Relaxed structures: Fm-3m LiBr(100) on I4/mmm Sr2TiO4(001)

1 cell of LiBr(100) on 1 of Sr2TiO4(001), with [01-1] along [010]; the film is strained by +0.9% and +0.9% in the plane and −0.3% along its normal. The learned potential PET-MAD placed the film on the substrate, for up to three pairs of terminations. DFT then relaxed up to 6 Å on each side of the interface, with the rest of the substrate held and the rest of the film rigid, and the same atoms of each slab alone.

The interface (7 Br, 7 Li, 12 O, 6 Sr and 3 Ti atoms), relaxed in r2SCAN+rVV10:
35
Lattice="3.8813 0 0 0 3.8813 0 0 0 50.4" pbc="T T F"
O 3.874 3.88 7.466
Sr 1.946 1.946 7.633
Ti 0.002 0.004 9.406
O 1.937 0.001 9.42
O 3.878 1.942 9.418
Sr 1.942 1.944 11.265
O 3.876 0.001 11.419
O 1.941 1.941 13.732
Sr 0 0 13.891
O 1.941 0 15.722
O 0 1.941 15.722
Ti 1.941 1.941 15.722
Sr 0 0 17.553
O 1.941 1.941 17.712
O 0.004 0.001 20.021
Sr 1.942 1.94 20.169
Ti 0.002 0 22.017
O 1.944 0.001 22.002
O 0.004 1.942 22.002
Sr 1.944 1.942 23.77
O 0.004 0.001 23.995
Li 0.004 3.881 26.009
Br 1.944 1.949 26.681
Br 0.001 0.012 29.363
Li 1.941 1.955 29.465
Li 0.002 0.013 32.089
Br 1.943 1.953 32.089
Br 0.002 0.013 34.8
Li 1.943 1.953 34.8
Li 0.002 0.013 37.512
Br 1.943 1.953 37.512
Br 0.003 0.009 40.18
Li 1.955 1.961 40.263
Li 0.005 0.015 42.736
Br 1.945 1.949 42.964

The strained slab of Fm-3m LiBr(100) alone (7 Br and 7 Li atoms), relaxed in r2SCAN+rVV10:
14
Lattice="3.8813 0 0 0 3.8813 0 0 0 30.24" pbc="T T F"
Br 1.945 1.95 6.957
Li 0.003 0.013 7.185
Br 0.003 0.012 9.74
Li 1.943 1.956 9.657
Li 0.002 0.014 12.408
Br 1.943 1.955 12.408
Br 0.002 0.014 15.12
Li 1.943 1.955 15.12
Li 0.002 0.014 17.831
Br 1.943 1.955 17.831
Br 0.003 0.011 20.5
Li 1.955 1.963 20.583
Li 0.005 0.016 23.055
Br 1.945 1.951 23.283
